Relaxed structures from a DFT study of CHCN adsorbed on W(110)

They can include metastable forms and reference structures, such as a clean host or a free molecule. Learned potentials proposed many of the starting structures, and made any amorphous part.

A slab (C2HNW64), relaxed in rev-vdW-DF2 with the first 32 atoms held:
68
Lattice="10.9878 0 0 -3.6626 10.3594 0 0 0 22.5" pbc="T T F"
W 0 0 6
W 2.747 0 6
W 5.494 0 6
W 8.241 0 6
W -0.916 2.59 6
W 1.831 2.59 6
W 4.578 2.59 6
W 7.325 2.59 6
W -1.831 5.18 6
W 0.916 5.18 6
W 3.663 5.18 6
W 6.41 5.18 6
W -2.747 7.769 6
W 0 7.769 6
W 2.747 7.769 6
W 5.494 7.769 6
W 0.916 1.295 8.243
W 3.663 1.295 8.243
W 6.41 1.295 8.243
W 9.156 1.295 8.243
W 0 3.885 8.243
W 2.747 3.885 8.243
W 5.494 3.885 8.243
W 8.241 3.885 8.243
W -0.916 6.475 8.243
W 1.831 6.475 8.243
W 4.578 6.475 8.243
W 7.325 6.475 8.243
W -1.831 9.064 8.243
W 0.916 9.064 8.243
W 3.663 9.064 8.243
W 6.41 9.064 8.243
W 1.819 2.598 10.517
W 4.578 2.588 10.486
W 7.32 2.589 10.482
W 10.061 2.572 10.459
W 0.923 5.178 10.498
W 3.675 5.19 10.476
W 6.413 5.184 10.48
W 9.154 5.183 10.496
W -2.742 7.772 10.491
W 0.011 7.762 10.508
W 2.759 7.772 10.48
W 5.505 7.772 10.493
W -3.65 10.357 10.497
W -0.919 10.358 10.499
W 1.831 10.356 10.489
W 4.579 10.353 10.494
W 9.158 1.303 12.634
W 8.189 3.873 12.648
W 4.599 6.467 12.64
W 3.667 9.039 12.645
W 3.729 1.249 12.666
W 0.946 1.337 12.724
W 6.421 1.287 12.66
W -0.144 3.845 12.681
W 2.844 3.831 12.711
W 5.497 3.877 12.663
W 1.846 6.449 12.699
W -0.966 6.516 12.72
W 7.334 6.478 12.661
W -1.811 9.094 12.672
W 0.928 9.064 12.654
W 6.435 9.084 12.656
N 0.355 5.566 14.016
C 1.349 4.618 14.051
C 1.278 3.153 14.206
H 1.233 2.7 15.205

A slab (C2HNW64), relaxed in rev-vdW-DF2 with the first 32 atoms held:
68
Lattice="10.9878 0 0 -3.6626 10.3594 0 0 0 22.5" pbc="T T F"
W 0 0 6
W 2.747 0 6
W 5.494 0 6
W 8.241 0 6
W -0.916 2.59 6
W 1.831 2.59 6
W 4.578 2.59 6
W 7.325 2.59 6
W -1.831 5.18 6
W 0.916 5.18 6
W 3.663 5.18 6
W 6.41 5.18 6
W -2.747 7.769 6
W 0 7.769 6
W 2.747 7.769 6
W 5.494 7.769 6
W 0.916 1.295 8.243
W 3.663 1.295 8.243
W 6.41 1.295 8.243
W 9.156 1.295 8.243
W 0 3.885 8.243
W 2.747 3.885 8.243
W 5.494 3.885 8.243
W 8.241 3.885 8.243
W -0.916 6.475 8.243
W 1.831 6.475 8.243
W 4.578 6.475 8.243
W 7.325 6.475 8.243
W -1.831 9.064 8.243
W 0.916 9.064 8.243
W 3.663 9.064 8.243
W 6.41 9.064 8.243
W 0.001 0.003 10.483
W 2.754 -0.001 10.511
W 5.492 0.007 10.491
W 8.243 0 10.481
W -0.913 2.59 10.49
W 1.836 2.59 10.495
W 4.57 2.595 10.489
W 7.326 2.588 10.498
W -1.828 5.168 10.484
W 0.909 5.181 10.498
W 3.663 5.179 10.487
W 6.408 5.178 10.494
W -0.008 7.765 10.499
W 2.751 7.768 10.483
W 5.495 7.77 10.481
W 8.239 7.752 10.47
W 6.436 1.295 12.65
W 5.491 3.872 12.65
W 1.91 6.433 12.65
W 7.323 6.479 12.63
W 0.887 1.333 12.665
W 9.154 1.298 12.656
W 0.006 3.914 12.664
W 2.753 3.859 12.668
W 8.253 3.905 12.652
W -0.881 6.52 12.746
W 4.584 6.47 12.662
W 1.019 9.03 12.697
W -1.925 9.106 12.665
W 3.683 9.062 12.654
W 6.408 9.07 12.652
W 3.642 1.306 12.771
N -0.555 8.054 14.079
C -0.518 9.408 14.242
C 4.104 0.052 14.476
H 4.779 0.059 15.339
